Relaxed structures: C2/c LiTa3O8(010) on R-3m B(01-12)

1 cell of LiTa3O8(010) on 2 of B(01-12), with [001] along [01-1-1]; the film is strained by +4.5% and +0.1% in the plane and −1.8% along its normal. The learned potential PET-MAD placed the film on the substrate, for up to three pairs of terminations. DFT then relaxed up to 6 Å on each side of the interface, with the rest of the substrate held and the rest of the film rigid, and the same atoms of each slab alone.

The interface (120 B, 8 Li, 64 O and 24 Ta atoms), relaxed in r2SCAN+rVV10:
216
Lattice="0 5.0373 0 -9.792 0 0 0 0 53.76" pbc="T T F"
B -7.342 2.429 7.163
B -2.446 2.429 7.163
B -8.153 3.79 7.514
B -6.534 3.792 7.51
B -3.257 3.79 7.514
B -1.638 3.792 7.51
B -8.911 2.325 8.058
B -5.778 2.328 8.055
B -4.015 2.325 8.058
B -0.882 2.328 8.055
B -7.344 1.377 8.502
B -2.448 1.377 8.502
B -7.343 4.796 8.614
B -2.447 4.796 8.614
B -8.808 3.832 9.105
B -5.881 3.833 9.102
B -3.912 3.832 9.105
B -0.985 3.833 9.102
B -8.209 2.267 9.731
B -6.479 2.269 9.73
B -3.313 2.267 9.731
B -1.583 2.269 9.73
B -7.345 3.778 10.113
B -2.449 3.778 10.113
B -4.897 4.814 10.492
B -0.001 4.814 10.492
B -8.918 1.282 10.881
B -5.768 1.284 10.879
B -4.022 1.282 10.881
B -0.872 1.284 10.879
B -8.349 4.736 11.526
B -6.339 4.736 11.526
B -3.453 4.736 11.526
B -1.443 4.736 11.526
B -4.896 3.766 11.975
B 0 3.766 11.975
B -4.896 2.107 12.115
B 0 2.107 12.115
B -8.349 1.138 12.564
B -6.339 1.138 12.564
B -3.453 1.138 12.564
B -1.443 1.138 12.564
B -8.921 4.613 13.224
B -5.767 4.613 13.224
B -4.025 4.613 13.224
B -0.871 4.613 13.224
B -4.896 1.101 13.595
B 0 1.101 13.595
B -7.344 2.114 14.005
B -2.448 2.114 14.005
B -8.215 3.64 14.376
B -6.473 3.64 14.376
B -3.319 3.64 14.376
B -1.577 3.64 14.376
B -8.787 2.078 15.036
B -5.901 2.078 15.036
B -3.891 2.078 15.036
B -1.005 2.078 15.036
B -7.344 1.108 15.485
B -2.448 1.108 15.485
B -7.344 4.487 15.625
B -2.448 4.487 15.625
B -8.787 3.517 16.073
B -5.901 3.517 16.073
B -3.891 3.517 16.073
B -1.005 3.517 16.073
B -8.215 1.955 16.733
B -6.473 1.955 16.733
B -3.319 1.955 16.733
B -1.577 1.955 16.733
B -7.344 3.481 17.105
B -2.448 3.481 17.105
B -4.896 4.494 17.514
B 0 4.494 17.514
B -8.921 0.982 17.886
B -5.767 0.982 17.886
B -4.025 0.982 17.886
B -0.871 0.982 17.886
B -8.349 4.457 18.545
B -6.339 4.457 18.545
B -3.453 4.457 18.545
B -1.443 4.457 18.545
B -4.896 3.488 18.994
B 0 3.488 18.994
B -4.896 1.828 19.134
B 0 1.828 19.134
B -8.346 0.856 19.584
B -6.338 0.857 19.599
B -3.451 0.857 19.578
B -1.438 0.855 19.59
B -8.91 4.332 20.228
B -4.02 4.335 20.226
B -0.862 4.332 20.243
B -5.76 4.329 20.25
B -9.784 0.822 20.62
B -4.887 0.821 20.616
B -7.317 1.828 21.049
B -2.44 1.83 21.021
B -8.195 3.366 21.366
B -6.464 3.361 21.423
B -3.302 3.364 21.353
B -1.573 3.36 21.396
B -8.76 1.805 22.049
B -3.886 1.805 22.023
B -5.892 1.806 22.112
B -1.001 1.8 22.061
B -2.438 0.853 22.524
B -7.339 0.864 22.591
B -7.35 4.23 22.629
B -2.453 4.239 22.605
B -8.896 3.283 23.015
B -3.977 3.284 23.002
B -5.828 3.295 23.11
B -0.903 3.286 23.067
B -8.201 1.826 23.697
B -3.331 1.754 23.694
B -1.543 1.743 23.791
B -6.472 1.791 23.851
B -2.462 3.33 24.041
B -7.439 3.339 24.092
O -0.94 1.013 24.892
O -5.777 1.201 25.034
O -2.847 3.956 25.33
O -7.688 4.064 25.296
Ta -4.132 2.422 25.569
Li -9.004 2.553 25.873
Ta -1.539 0.081 26.423
Ta -6.704 0.078 26.484
O -5.466 3.523 26.605
O -2.906 1.619 26.699
O -0.612 3.512 26.758
O -7.637 1.686 26.947
O -0.626 1.057 27.835
O -5.333 0.973 27.901
O -7.528 4.227 28.045
O -2.739 4.275 27.981
Ta -6.576 2.598 28.38
Ta -1.561 2.665 28.393
Li -8.898 0.117 29.261
Ta -4.067 0.101 29.308
O -5.145 3.518 29.343
O -2.907 1.727 29.37
O -7.761 1.882 29.629
O -0.316 3.359 29.569
O -5.208 0.823 30.792
O -2.895 4.435 30.789
O -0.276 1.001 30.973
O -7.831 4.261 30.972
Ta -8.95 2.631 31.098
Li -4.058 2.635 31.253
Ta -6.447 0.102 32
Ta -1.662 0.123 32
O -7.66 1.767 32.297
O -0.443 3.498 32.301
O -2.558 1.731 32.444
O -5.547 3.532 32.443
O -5.549 1.013 33.575
O -2.557 4.251 33.573
O -0.444 0.978 33.718
O -7.663 4.287 33.716
Ta -6.444 2.622 34.016
Ta -1.661 2.642 34.017
Li -4.054 0.113 34.763
Ta -8.949 0.114 34.917
O -7.831 1.743 35.042
O -0.275 3.519 35.043
O -2.896 1.917 35.226
O -5.207 3.346 35.224
O -0.312 0.823 36.438
O -7.791 4.435 36.435
O -5.172 1.001 36.62
O -2.935 4.261 36.618
Ta -4.054 2.631 36.745
Li -8.954 2.635 36.9
Ta -6.558 0.123 37.646
Ta -1.551 0.102 37.646
O -2.764 1.767 37.944
O -5.339 3.498 37.947
O -7.454 1.731 38.09
O -0.651 3.532 38.09
O -0.653 1.013 39.221
O -7.453 4.251 39.219
O -5.34 0.978 39.364
O -2.767 4.287 39.362
Ta -6.557 2.642 39.664
Ta -1.548 2.622 39.662
Li -8.95 0.113 40.41
Ta -4.053 0.114 40.564
O -2.935 1.743 40.688
O -5.171 3.519 40.69
O -7.792 1.917 40.872
O -0.311 3.346 40.871
O -5.192 0.804 42.074
O -7.76 4.17 42.118
O -2.92 4.471 42.091
O -0.371 1.116 42.17
Ta -8.96 2.63 42.408
Li -4.037 2.628 42.526
Ta -6.358 4.918 43.205
Ta -1.776 0.333 43.267
O -7.832 1.43 43.594
O -0.252 3.839 43.61
O -2.615 1.946 43.723
O -5.5 3.301 43.655
O -5.535 0.759 44.806
O -0.507 1.271 44.83
O -7.595 3.959 44.775
O -2.574 4.462 44.837
Ta -6.415 2.382 45.295
Ta -8.936 0.096 45.416
Ta -1.667 2.851 45.367
Li -4.263 4.67 45.869
O -7.848 1.33 46.304
O -0.196 3.913 46.332
O -5.417 3.199 46.478
O -2.635 2.217 46.651

The strained slab of C2/c LiTa3O8(010) alone (8 Li, 64 O and 24 Ta atoms), relaxed in r2SCAN+rVV10:
96
Lattice="0 5.0373 0 -9.792 0 0 0 0 35.84" pbc="T T F"
O -7.486 4.677 7.099
O -0.486 0.627 7.267
O -5.055 1.354 7.439
O -2.931 3.811 7.445
Li -9.13 2.134 7.836
Ta -6.53 0.29 8.379
Ta -4.005 2.583 8.353
Ta -1.49 4.854 8.447
O -7.449 1.894 8.907
O -0.614 3.226 8.939
O -5.391 3.737 8.923
O -2.665 1.392 8.966
O -7.484 4.417 10.037
O -0.586 0.726 10.1
O -5.119 1.269 10.146
O -2.93 3.88 10.14
Ta -1.436 2.347 10.538
Ta -6.653 2.803 10.481
Li -8.91 0.058 11.26
Ta -4.047 0.06 11.364
O -2.837 1.592 11.627
O -5.245 3.577 11.587
O -7.796 1.901 11.662
O -0.282 3.274 11.682
O -5.188 0.771 12.883
O -2.875 4.384 12.879
O -0.255 0.95 13.064
O -7.811 4.21 13.063
Ta -8.93 2.579 13.189
Li -4.038 2.583 13.344
Ta -6.427 0.05 14.09
Ta -1.642 0.071 14.09
O -7.64 1.715 14.388
O -0.423 3.446 14.391
O -2.538 1.679 14.535
O -5.527 3.48 14.534
O -5.529 0.962 15.666
O -2.537 4.199 15.664
O -0.423 0.926 15.808
O -7.643 4.235 15.807
Ta -6.424 2.57 16.107
Ta -1.641 2.591 16.108
Li -4.034 0.062 16.854
Ta -8.928 0.063 17.008
O -7.811 1.691 17.133
O -0.255 3.467 17.134
O -2.876 1.865 17.317
O -5.187 3.294 17.315
O -0.292 0.771 18.529
O -7.771 4.384 18.526
O -5.151 0.95 18.711
O -2.915 4.21 18.709
Ta -4.034 2.579 18.835
Li -8.934 2.583 18.99
Ta -6.538 0.071 19.737
Ta -1.531 0.05 19.737
O -2.744 1.715 20.034
O -5.319 3.446 20.038
O -7.434 1.679 20.181
O -0.631 3.48 20.18
O -0.633 0.962 21.312
O -7.433 4.199 21.31
O -5.319 0.926 21.455
O -2.747 4.235 21.453
Ta -6.537 2.591 21.754
Ta -1.528 2.57 21.753
Li -8.93 0.062 22.5
Ta -4.032 0.063 22.655
O -2.915 1.691 22.779
O -5.151 3.467 22.78
O -7.772 1.865 22.963
O -0.291 3.294 22.961
O -5.172 0.752 24.164
O -7.74 4.118 24.209
O -2.9 4.419 24.182
O -0.351 1.065 24.261
Ta -8.939 2.579 24.498
Li -4.016 2.576 24.617
Ta -6.338 4.867 25.296
Ta -1.756 0.281 25.358
O -7.812 1.379 25.685
O -5.48 3.25 25.746
O -0.232 3.787 25.701
O -2.595 1.894 25.814
O -5.515 0.707 26.896
O -0.487 1.219 26.921
O -7.575 3.908 26.866
O -2.553 4.41 26.928
Ta -6.395 2.33 27.386
Ta -8.916 0.044 27.506
Ta -1.647 2.799 27.458
Li -4.243 4.618 27.96
O -7.828 1.278 28.395
O -0.176 3.862 28.423
O -5.397 3.147 28.569
O -2.614 2.166 28.742
